Relaxed surfaces of LiNi5O6 (C2/m)

Miller indices refer to the conventional cell with roughly a = 5.1 Å, b = 8.8 Å, c = 5.1 Å, beta = 109.5°. A slab's termination, or an adsorbate's site, needn't be the most stable one. Unless it was free, the lattice is the bulk crystal's, which may come from another functional.

A (131) slab (6 Li, 30 Ni and 36 O atoms), relaxed in r2SCAN:
72
Lattice="6.512 0 0 2.6065 7.8567 0 0 0 24.4066" pbc="T T F"
O 3.469 1.05 7.013
O 7.408 6.27 7.048
Ni 5.51 0.306 7.087
Ni 1.624 1.634 7.09
O 6.282 2.239 7.063
Ni 4.181 2.945 7.091
O 2.21 3.432 7.06
Ni 6.856 4.279 7.089
Li 2.877 5.597 7.127
Ni 5.511 6.905 7.08
O 3.632 7.703 7.062
O 4.927 4.871 7.192
O 5.529 0.339 9.104
Li 3.566 0.989 9.109
Ni 6.187 2.3 9.115
O 4.292 3.105 9.106
Ni 2.274 3.607 9.111
O 6.87 4.254 9.101
Ni 4.881 4.914 9.113
O 2.887 5.58 9.135
Ni 7.472 6.23 9.097
O 5.469 6.723 9.123
Ni 3.568 7.536 9.095
O 1.614 1.649 9.153
O 4.855 4.944 11.087
Ni 5.517 0.338 11.175
O 3.611 0.955 11.209
Ni 1.62 1.652 11.169
O 6.115 2.131 11.182
Ni 4.222 2.955 11.165
O 2.298 3.586 11.174
Li 6.85 4.264 11.158
Ni 2.905 5.575 11.17
O 7.514 6.406 11.186
Ni 5.511 6.888 11.176
O 3.52 7.57 11.161
O 5.485 0.362 13.233
Ni 3.561 0.994 13.242
O 1.668 1.818 13.225
Ni 6.163 2.297 13.237
O 4.172 2.993 13.197
Ni 2.266 3.611 13.232
O 6.869 4.236 13.246
Ni 4.878 4.918 13.23
O 2.876 5.399 13.221
Ni 7.484 6.23 13.237
Li 3.54 7.542 13.248
O 5.535 6.861 13.32
Ni 5.509 0.341 15.296
O 3.491 0.844 15.3
Ni 1.596 1.648 15.292
O 6.169 2.3 15.253
Li 4.217 2.96 15.298
O 2.253 3.609 15.303
Ni 6.821 4.269 15.312
O 4.921 5.082 15.284
Ni 2.917 5.575 15.309
O 7.502 6.225 15.272
Ni 5.509 6.891 15.294
O 3.519 7.551 15.306
O 5.463 6.935 17.214
O 5.573 0.517 17.347
Ni 3.602 1.004 17.316
O 1.501 1.71 17.344
Ni 6.159 2.315 17.317
Ni 2.272 3.643 17.32
O 6.757 4.102 17.344
Ni 4.878 4.901 17.327
Li 7.513 6.21 17.28
Ni 3.534 7.527 17.317
O 4.314 2.899 17.394
O 2.982 5.535 17.359

A (10-1) slab (10 Li, 50 Ni and 60 O atoms), relaxed in r2SCAN:
120
Lattice="5.818 0 0 -0.0031 17.5064 0 0 0 22.7054" pbc="T T F"
O 1.514 0.079 7.141
O 1.513 8.833 7.141
O 1.565 2.785 7.249
O 4.236 2.775 7.238
Ni 2.921 4.393 7.226
Li 5.812 4.506 7.202
O 1.484 5.867 7.243
O 4.344 5.894 7.212
O 1.563 11.538 7.249
O 4.234 11.528 7.238
Ni 2.92 13.146 7.226
Li 5.811 13.259 7.202
O 1.483 14.62 7.243
O 4.342 14.647 7.212
Ni 2.887 1.438 7.284
Ni 0.022 1.483 7.265
Ni 0.033 7.253 7.263
Ni 2.881 7.293 7.252
Ni 0.02 10.236 7.265
Ni 2.886 10.191 7.284
Ni 0.032 16.007 7.263
Ni 2.879 16.046 7.252
O 4.308 0.074 7.382
O 4.306 8.827 7.382
O 2.908 4.371 9.229
Li 1.444 8.749 9.222
O 2.906 13.124 9.229
Li 1.442 17.502 9.222
Ni 4.362 0.003 9.289
O 5.714 1.404 9.294
O 2.881 1.478 9.34
Ni 1.462 2.916 9.279
Ni 4.344 2.926 9.288
Ni 1.467 5.817 9.286
Ni 4.369 5.823 9.265
O 0.019 7.266 9.265
O 3.02 7.346 9.302
Ni 4.36 8.756 9.289
O 2.88 10.232 9.34
O 5.713 10.157 9.294
Ni 1.46 11.669 9.279
Ni 4.342 11.679 9.288
Ni 1.466 14.57 9.286
Ni 4.368 14.576 9.265
O 0.018 16.019 9.265
O 3.018 16.099 9.302
O 0.002 4.352 9.439
O 0 13.105 9.439
O 4.362 8.729 11.184
O 4.361 17.482 11.184
O 1.345 2.935 11.345
O 1.481 5.876 11.336
Ni 0.025 7.289 11.334
Ni 2.922 7.28 11.347
O 1.343 11.688 11.345
O 1.48 14.63 11.336
Ni 0.023 16.042 11.334
Ni 2.92 16.033 11.347
Ni 5.805 1.442 11.372
Ni 2.909 1.451 11.358
O 4.349 2.855 11.37
Ni 0.006 4.365 11.353
Li 2.915 4.365 11.353
O 4.485 5.796 11.36
Ni 2.907 10.204 11.358
Ni 5.804 10.195 11.372
O 4.347 11.608 11.37
Ni 0.004 13.119 11.353
Li 2.913 13.119 11.353
O 4.484 14.549 11.36
O 1.468 0.002 11.522
O 1.466 8.755 11.522
O 0.01 4.379 13.266
O 0.008 13.132 13.266
O 2.81 1.385 13.403
O 5.811 1.465 13.441
Ni 1.461 2.908 13.441
Ni 4.363 2.914 13.42
Ni 1.486 5.805 13.417
Ni 4.368 5.815 13.426
O 0.116 7.327 13.411
O 2.949 7.253 13.365
Ni 1.468 8.728 13.416
O 2.809 10.138 13.403
O 5.809 10.218 13.441
Ni 1.459 11.661 13.441
Ni 4.361 11.668 13.42
Ni 1.485 14.558 13.417
Ni 4.367 14.568 13.426
O 2.947 16.006 13.365
O 0.114 16.08 13.411
Ni 1.466 17.481 13.416
O 2.922 4.36 13.477
Li 4.384 8.735 13.483
O 2.921 13.113 13.477
Li 4.383 17.489 13.483
O 1.522 8.657 15.324
O 1.521 17.411 15.324
Ni 5.797 1.478 15.443
Ni 5.808 7.248 15.441
Ni 2.943 7.293 15.421
Ni 5.795 10.231 15.443
Ni 2.941 16.046 15.421
Ni 5.807 16.001 15.441
Ni 2.949 1.438 15.454
O 1.486 2.837 15.494
O 4.346 2.864 15.463
Li 0.018 4.225 15.503
Ni 2.909 4.338 15.48
O 4.265 5.946 15.457
O 1.594 5.956 15.467
Ni 2.947 10.191 15.454
O 1.485 11.59 15.494
O 4.344 11.617 15.463
Li 0.016 12.978 15.503
Ni 2.907 13.091 15.48
O 1.593 14.71 15.467
O 4.264 14.699 15.457
O 4.316 8.652 15.564
O 4.314 17.405 15.564
